Relaxed structures: Fm-3m Ag(110) on C2/m MgV2O6(001)

4 cells of Ag(110) on 3 of MgV2O6(001), with [1-12] along [110]; the film is strained by +4.1% and −2.0% in the plane and −0.5% along its normal. The learned potential PET-MAD placed the film on the substrate, for up to three pairs of terminations. DFT then relaxed up to 6 Å on each side of the interface, with the rest of the substrate held and the rest of the film rigid, and the same atoms of each slab alone.

The interface (Ag32Mg9O54V18), relaxed in r2SCAN+rVV10:
113
Lattice="-1.7344 4.6212 0 -8.672 -4.6212 0 0 0 43.2" pbc="T T F"
O -6.937 -3.571 6.772
O -5.202 1.05 6.772
O -1.734 1.05 6.772
V -8.669 -3.336 7.419
V -6.934 1.285 7.419
V -3.466 1.285 7.419
O -8.668 -1.784 7.897
O -5.199 -1.784 7.897
O -3.464 2.837 7.897
O -8.669 -4.252 8.819
O -6.935 0.369 8.819
O -3.466 0.369 8.819
Mg -8.675 -0.683 9.582
Mg -5.207 -0.683 9.582
Mg -1.738 -0.683 9.582
O -6.936 -1.818 10.286
O -3.468 -1.818 10.286
O -1.733 2.803 10.286
O -8.671 0.354 11.324
O -5.202 0.354 11.324
O -1.733 0.354 11.324
V -6.936 -2.647 11.73
V -5.202 1.974 11.73
V -1.733 1.974 11.73
O -8.672 -2.397 12.275
O -5.203 -2.397 12.275
O -3.469 2.224 12.275
O -6.938 -0.958 13.024
O -3.469 -0.957 13.024
O -1.734 3.664 13.024
V -8.672 -0.694 13.558
V -5.203 -0.694 13.558
V -1.734 -0.694 13.558
O -6.938 -3.685 13.954
O -5.203 0.936 13.954
O -1.734 0.936 13.954
O -8.672 -1.525 15.015
O -5.203 -1.525 15.015
O -3.469 3.097 15.015
Mg -6.938 -2.659 15.688
Mg -5.203 1.963 15.688
Mg -1.734 1.963 15.688
O -8.672 -3.792 16.362
O -6.938 0.829 16.362
O -3.469 0.829 16.362
O -6.938 -1.632 17.423
O -3.469 -1.632 17.423
O -1.734 2.989 17.423
V -6.938 -0.001 17.819
V -3.469 -0.001 17.819
V -1.734 4.62 17.819
O -8.672 0.262 18.353
O -5.203 0.262 18.353
O -1.734 0.262 18.353
O -8.672 -2.92 19.102
O -6.938 1.701 19.102
O -3.469 1.701 19.102
V -6.938 -2.667 19.645
V -5.203 1.969 19.635
V -1.734 1.967 19.643
O -6.944 -1.046 20.044
O -3.465 -1.03 20.035
O -1.731 3.587 20.051
O -6.94 -3.495 21.097
O -5.201 1.145 21.084
O -1.732 1.147 21.096
Mg -10.403 0.001 21.799
Mg -6.933 -0.015 21.776
Mg -3.473 0.008 21.771
O -5.204 -1.096 22.459
O -3.463 3.564 22.505
O -8.669 -1.087 22.563
O -6.872 1.031 23.491
O -3.52 1.066 23.498
O -8.678 -3.595 23.553
V -5.18 -2.003 23.869
V -3.499 2.648 23.907
V -8.651 -2.011 23.959
O -6.891 -1.777 24.559
O -3.478 -1.659 24.558
O -1.766 2.882 24.605
Ag -4.233 -0.485 26.481
Ag -9.541 -0.432 26.507
Ag -6.116 -2.764 26.564
Ag -2.508 1.789 26.604
Ag -6.914 -0.425 27.847
Ag -5.153 1.807 27.821
Ag -8.642 -2.755 27.897
Ag -1.681 -0.499 27.917
Ag -6.019 -2.75 29.327
Ag -9.493 -0.454 29.317
Ag -4.303 -0.481 29.289
Ag -2.566 1.839 29.355
Ag -6.896 -0.452 30.746
Ag -5.158 1.846 30.739
Ag -8.624 -2.769 30.755
Ag -1.692 -0.459 30.765
Ag -6.024 -2.768 32.163
Ag -9.492 -0.457 32.163
Ag -4.289 -0.457 32.163
Ag -2.555 1.853 32.163
Ag -8.619 -2.764 33.572
Ag -6.885 -0.453 33.572
Ag -1.682 -0.453 33.572
Ag -5.15 1.858 33.572
Ag -6.021 -2.765 35.068
Ag -9.49 -0.455 35.068
Ag -4.286 -0.455 35.068
Ag -2.552 1.856 35.068
Ag -8.623 -2.765 36.367
Ag -6.889 -0.454 36.367
Ag -1.686 -0.454 36.367
Ag -5.155 1.856 36.367

The strained slab of Fm-3m Ag(110) alone (Ag32), relaxed in r2SCAN+rVV10:
32
Lattice="-1.7344 4.6212 0 -8.672 -4.6212 0 0 0 23.04" pbc="T T F"
Ag -6.023 -2.749 6.597
Ag -9.492 -0.438 6.597
Ag -4.289 -0.438 6.597
Ag -2.554 1.872 6.597
Ag -8.625 -2.75 7.897
Ag -6.891 -0.44 7.897
Ag -1.687 -0.44 7.897
Ag -5.156 1.871 7.897
Ag -6.023 -2.751 9.392
Ag -9.492 -0.441 9.392
Ag -4.289 -0.441 9.392
Ag -2.554 1.87 9.392
Ag -8.626 -2.753 10.798
Ag -6.892 -0.442 10.798
Ag -1.688 -0.442 10.798
Ag -5.157 1.868 10.798
Ag -6.025 -2.754 12.239
Ag -9.494 -0.443 12.239
Ag -4.29 -0.443 12.239
Ag -2.556 1.867 12.239
Ag -8.621 -2.75 13.648
Ag -6.886 -0.439 13.648
Ag -1.683 -0.439 13.648
Ag -5.152 1.872 13.648
Ag -6.022 -2.751 15.144
Ag -9.491 -0.441 15.144
Ag -4.288 -0.441 15.144
Ag -2.553 1.87 15.144
Ag -8.625 -2.751 16.443
Ag -6.89 -0.44 16.443
Ag -1.687 -0.44 16.443
Ag -5.156 1.87 16.443
